Relaxed surfaces of SrAl2Sb2O7 (R-3)

Miller indices refer to the conventional cell with roughly a = 5.3 Å, c = 23.1 Å. A slab's termination, or an adsorbate's site, needn't be the most stable one. Unless it was free, the lattice is the bulk crystal's, which may come from another functional.

A (11-23) slab (20 Al, 70 O, 20 Sb and 10 Sr atoms), relaxed in r2SCAN+rVV10 with the first 42 atoms held:
120
Lattice="9.2887 0 0 -3.0962 16.1618 0 0 0 28.0474" pbc="T T F"
O 2.847 4.436 11.979
O 6.447 4.433 11.971
O 1.299 12.517 11.979
O 4.899 12.514 11.971
Al 7.741 0.695 12.189
Al 6.192 8.776 12.189
Sb 1.548 0.259 12.342
Sb 0 8.339 12.342
O 6.192 7.155 12.759
O 4.644 15.235 12.759
Sb 3.096 5.97 13.176
Sb 1.548 14.051 13.176
Al 6.192 5.533 13.329
Al 4.644 13.614 13.329
O 1.798 1.792 13.539
O 7.486 1.795 13.547
O 0.249 9.873 13.539
O 5.938 9.876 13.547
O 4.649 1.938 13.955
Sr 0 3.559 14.024
O 3.101 10.019 13.955
Sr -1.548 11.64 14.024
O 4.639 5.18 14.093
O 3.091 13.26 14.093
O 1.803 5.323 14.5
O 7.491 5.326 14.508
O 0.254 13.404 14.5
O 5.943 13.407 14.508
Al 3.096 1.585 14.718
Al 1.548 9.666 14.718
Sb 6.192 1.148 14.872
Sb 4.644 9.229 14.872
O 1.548 8.044 15.288
O 0 16.125 15.288
Sb 7.741 6.859 15.705
Sb 6.192 14.94 15.705
Al 1.548 6.423 15.859
Al 0 14.504 15.859
O 2.842 2.685 16.076
O 6.442 2.682 16.068
O 1.294 10.766 16.076
O 4.894 10.763 16.068
O 5.015 3.881 7.493
Sb 3.257 2.769 7.936
Sb 1.759 10.848 8.089
O 7.011 1.412 8.179
O 0.936 9.078 8.439
Al 6.051 2.897 8.48
O 5.844 8.832 8.504
O 2.211 0.88 8.601
O 3.341 7.985 8.986
O 1.693 15.599 9.054
Sr 0.14 2.042 9.182
O 4.595 2.24 9.315
O 2.044 3.687 9.308
Sr -1.248 9.974 9.258
O 3.312 10.784 9.273
Sb 3.516 16.011 9.312
O 7.377 3.715 9.353
Al 4.907 10.095 9.361
O 0.543 11.686 9.387
Sb 5.033 7.343 9.515
O 6.031 11.405 9.486
Al 1.716 7.969 9.641
Al 0.092 16.029 9.642
O 1.346 6.387 10.191
O -0.431 14.41 10.209
Al 1.647 4.725 10.641
Sb 7.745 5.102 10.63
Sb 6.228 13.053 10.578
Al 0.057 12.835 10.675
O 4.959 9.027 10.898
O 6.495 0.931 10.986
O 1.335 9.006 11.068
O 3.02 0.77 11.22
O 0.06 4.202 11.343
O 0.014 1.071 11.424
O -1.551 9.121 11.431
O -1.472 12.203 11.41
Sr 4.628 2.628 11.629
Sr 2.946 10.838 11.743
Sr 3.247 12.441 16.304
Sr 4.661 4.489 16.419
O -0.013 6.048 16.623
O -1.624 11.076 16.636
O -1.545 14.159 16.616
O -0.059 2.918 16.708
O 6.269 6.348 16.829
O 4.858 14.273 16.979
O 2.795 6.189 17.061
O 1.233 14.251 17.15
Sb 1.544 2.018 17.42
Al 7.642 2.393 17.407
Al 6.135 10.446 17.372
Sb -0.037 10.225 17.468
O 6.624 8.87 17.839
O 7.944 0.731 17.855
Al 6.101 7.252 18.405
Al 4.477 15.311 18.406
Sb 1.16 15.933 18.534
O 0.16 11.871 18.562
O 1.915 3.404 18.697
O 7.243 3.431 18.741
O 4.695 4.874 18.733
Sb 2.676 7.274 18.732
O 5.65 11.594 18.66
Al 1.284 13.181 18.686
O 2.881 12.495 18.774
Sr -1.848 13.305 18.79
Sr -0.142 5.075 18.866
O 4.5 7.68 18.994
O 2.853 15.295 19.062
O 7.077 6.24 19.448
O 0.349 14.443 19.545
Al 3.237 4.227 19.572
O 5.257 14.201 19.609
O 2.275 5.712 19.866
Sb 4.433 12.432 19.958
Sb 6.032 4.352 20.115
O 4.27 3.255 20.573

A (11-20) slab (8 Al, 28 O, 8 Sb and 4 Sr atoms), relaxed in r2SCAN+rVV10 with the first 20 atoms held:
48
Lattice="8.2279 0 0 -3.4954 8.6059 0 0 0 25.5312" pbc="T T F"
O -0.354 4.874 10.822
Sr 0 0 11.425
Sb 4.695 1.907 11.425
Al 0.774 3.656 11.425
O 2.366 4.303 11.425
Al 3.959 4.95 11.425
Sb 0.037 6.699 11.425
O 5.087 3.732 12.028
O 6.154 1.103 12.46
O 4.014 6.374 12.468
O 0.326 3.2 13.071
O -1.029 6.535 13.063
O 1.393 0.571 13.503
O 4.114 0 14.106
Al 5.706 0.647 14.106
Sb 1.785 2.396 14.106
Sr -1.748 4.303 14.106
Sb 2.947 6.21 14.106
Al -0.974 7.959 14.106
O 3.339 8.035 14.709
O 0.157 3.16 7.671
O -2.062 6.408 8.051
O 1.356 0.548 8.212
Sb 4.213 6.276 8.188
O 0.568 7.967 8.538
Sb 1.619 2.425 8.594
Al -1.179 7.814 8.699
Al 5.506 0.061 9.021
Sr -1.556 3.955 8.957
O 3.488 7.816 9.239
O 5.647 1.669 9.68
O 4.495 5.189 9.765
O 0.602 2.272 10.37
O -1.399 7.588 10.47
O 4.384 5.321 15.061
O 5.878 2.03 15.162
O -1.51 7.719 15.767
O 0.833 2.634 15.851
O -0.503 5.093 16.292
Al 0.974 4.242 16.51
Sr 8.036 0.348 16.574
Al 4.164 5.095 16.832
Sb 4.861 1.878 16.937
O 2.416 4.942 16.993
O 5.124 3.755 17.319
Sb -1.228 6.633 17.343
O 5.046 6.501 17.48
O 6.323 1.143 17.86

A (0001) slab (12 Al, 42 O, 12 Sb and 6 Sr atoms), relaxed in r2SCAN+rVV10 with the first 26 atoms held:
72
Lattice="5.3628 0 0 0 9.2887 0 0 0 38.2692" pbc="T T F"
Sr 0 3.096 15.323
Sr 2.681 7.741 15.323
O 1.646 0.254 16.829
O 4.319 1.299 16.829
O 2.079 3.091 16.829
O 4.328 4.899 16.829
O 1.638 5.943 16.829
O 4.76 7.736 16.829
Al 0 0 17.416
Al 2.681 4.644 17.416
Sb 2.681 1.548 17.879
Sb 0 6.192 17.879
O 0 0 19.135
O 2.681 4.644 19.135
Sb 0 3.096 20.391
Sb 2.681 7.741 20.391
Al 0 0 20.853
Al 2.681 4.644 20.853
O 0.603 1.553 21.44
O 3.725 3.346 21.44
O 1.035 4.39 21.44
O 3.284 6.197 21.44
O 1.044 7.99 21.44
O 3.716 9.034 21.44
Sr 2.681 1.548 22.946
Sr 0 6.192 22.946
Sr 0.15 9.178 8.39
O 1.379 6.687 8.929
O 1.357 2.278 9.084
O 4.792 4.477 9.09
O 4.146 7.327 9.114
O 4.165 1.644 9.289
Al 5.271 6.049 9.627
O 2.095 9.103 9.702
Al 2.592 1.457 9.995
Sb 5.291 2.999 10.196
Sb 2.587 7.324 10.296
O 0.04 6.15 11.366
O 2.63 1.803 11.662
Sb 5.344 0.028 12.777
Sb 2.692 4.583 12.761
Al 5.36 6.175 13.097
Al 2.657 1.582 13.36
O 1.018 4.883 13.74
O 3.719 5.961 13.727
O 0.609 7.723 13.713
O 3.705 0.243 13.83
O 1.013 1.246 13.907
O 3.237 3.128 13.975
O 2.126 6.161 24.294
O 4.349 8.042 24.363
O 1.658 9.045 24.439
O 1.644 3.328 24.542
O 4.344 4.405 24.529
O 4.754 1.566 24.556
Al 2.706 7.707 24.909
Al 0.003 3.114 25.172
Sb 2.671 4.706 25.508
Sb 0.018 9.26 25.492
O 2.733 7.486 26.607
O 5.322 3.138 26.904
Sb 2.776 1.965 27.974
Sb 0.072 6.289 28.073
Al 2.771 7.832 28.274
O 3.268 0.185 28.567
Al 0.092 3.24 28.642
O 1.197 7.644 28.98
O 1.216 1.962 29.155
O 0.57 4.812 29.179
O 4.006 7.011 29.185
O 3.984 2.601 29.341
Sr 5.212 0.111 29.88
